Relaxed crystal structures

ScHfCoAs2 (R3m), relaxed in r2SCAN:
{"group": "R3m", "cell": {"a": 4.009, "c": 19.502}, "sites": [["Sc", "3a", 0, 0, 0], ["Co", "3a", 0, 0, 0.1274], ["As", "3a", 0, 0, 0.2549], ["Hf", "3a", 0, 0, 0.5108], ["As", "3a", 0, 0, 0.7557]]}

Hf4Co3As4 (P-43m), no spin, relaxed in r2SCAN:
{"group": "P-43m", "cell": {"a": 5.669}, "sites": [["Hf", "4e", 0.2249, 0.2249, 0.2249], ["As", "4e", 0.7376, 0.7376, 0.7376], ["Co", "3c", 0, 0.5, 0.5]]}

Hf2TiCo3As3 (P3m1), relaxed in r2SCAN:
{"group": "P3m1", "cell": {"a": 4.032, "c": 9.892}, "sites": [["Ti", "1a", 0, 0, 0], ["As", "1c", "2/3", "1/3", 0.1608], ["Co", "1a", 0, 0, 0.2395], ["Hf", "1b", "1/3", "2/3", 0.3287], ["As", "1a", 0, 0, 0.4975], ["Co", "1b", "1/3", "2/3", 0.5823], ["Hf", "1c", "2/3", "1/3", 0.6681], ["As", "1b", "1/3", "2/3", 0.839], ["Co", "1c", "2/3", "1/3", 0.9214]]}

Hf3Ti2Co5As5 (R3m), relaxed in r2SCAN:
{"group": "R3m", "cell": {"a": 4.023, "c": 49.326}, "sites": [["Ti", "3a", 0, 0, 0], ["Ti", "3a", 0, 0, 0.6023], ["Hf", "3a", 0, 0, 0.3993], ["Hf", "3a", 0, 0, 0.801], ["Hf", "3a", 0, 0, 0.2025], ["Co", "3a", 0, 0, 0.0481], ["Co", "3a", 0, 0, 0.4502], ["Co", "3a", 0, 0, 0.8519], ["Co", "3a", 0, 0, 0.2534], ["Co", "3a", 0, 0, 0.6505], ["As", "3a", 0, 0, 0.6988], ["As", "3a", 0, 0, 0.0999], ["As", "3a", 0, 0, 0.5015], ["As", "3a", 0, 0, 0.9034], ["As", "3a", 0, 0, 0.3016]]}
